Relaxed structures: Fm-3m VN(100) on P42/mnm TiO2(110)

7 cells of VN(100) on 3 of TiO2(110), with [011] along [001]; the film is strained by +2.0% and −4.1% in the plane and +0.7% along its normal. The learned potential PET-MAD placed the film on the substrate, for up to three pairs of terminations. DFT then relaxed up to 6 Å on each side of the interface, with the rest of the substrate held and the rest of the film rigid, and the same atoms of each slab alone.

The strained slab of Fm-3m VN(100) alone (42 N and 42 V atoms), relaxed in r2SCAN+rVV10:
84
Lattice="2.9574 0 0 0 19.463 0 0 0 24" pbc="T T F"
N 1.584 0.921 6.665
N 1.807 6.479 6.659
N 1.676 9.256 6.74
N 1.624 12.041 6.691
N 1.761 14.819 6.699
N 1.72 17.605 6.732
N 1.692 3.7 6.752
V 0.062 2.272 6.984
V 0.362 5.131 6.98
V 0.319 7.832 6.973
V 0.049 10.671 6.988
V 0.214 13.429 6.966
V 0.387 16.197 6.988
V 0.12 19.026 6.972
V 1.792 0.919 8.761
V 1.7 3.697 8.82
V 1.601 6.479 8.757
V 1.748 9.266 8.812
V 1.784 12.036 8.775
V 1.607 14.825 8.783
V 1.641 17.593 8.803
N 0.258 2.304 8.922
N 0.181 5.091 8.918
N 0.2 7.869 8.914
N 0.273 10.653 8.925
N 0.217 13.43 8.912
N 0.16 16.208 8.928
N 0.234 18.989 8.913
N 1.708 0.916 10.93
N 1.68 6.479 10.925
N 1.712 12.042 10.935
N 1.678 14.817 10.94
N 1.68 17.604 10.948
N 1.696 3.7 10.956
N 1.708 9.257 10.952
V 0.234 2.285 11.095
V 0.189 5.118 11.098
V 0.207 7.841 11.098
V 0.253 10.668 11.097
V 0.214 13.421 11.099
V 0.166 16.206 11.097
V 0.217 19.007 11.098
V 1.705 0.919 13.049
N 0.226 2.31 13.049
V 1.705 3.7 13.049
N 0.226 5.09 13.049
V 1.705 6.48 13.049
N 0.226 7.87 13.049
V 1.705 9.261 13.049
N 0.226 10.651 13.049
V 1.705 12.041 13.049
N 0.226 13.431 13.049
V 1.705 14.822 13.049
N 0.226 16.212 13.049
V 1.705 17.602 13.049
N 0.226 18.992 13.049
N 1.708 0.915 15.088
N 1.708 3.695 15.088
N 1.708 6.476 15.088
N 1.708 9.256 15.088
N 1.708 12.037 15.088
N 1.708 14.817 15.088
N 1.708 17.598 15.088
V 0.228 2.304 15.214
V 0.228 5.084 15.214
V 0.228 7.865 15.214
V 0.228 10.645 15.214
V 0.228 13.425 15.214
V 0.228 16.206 15.214
V 0.228 18.986 15.214
V 1.7 0.92 17.017
V 1.7 3.701 17.017
V 1.7 6.481 17.017
V 1.7 9.261 17.017
V 1.7 12.042 17.017
V 1.7 14.822 17.017
V 1.7 17.603 17.017
N 0.226 2.312 17.27
N 0.226 5.093 17.27
N 0.226 7.873 17.27
N 0.226 10.654 17.27
N 0.226 13.434 17.27
N 0.226 16.215 17.27
N 0.226 18.995 17.27
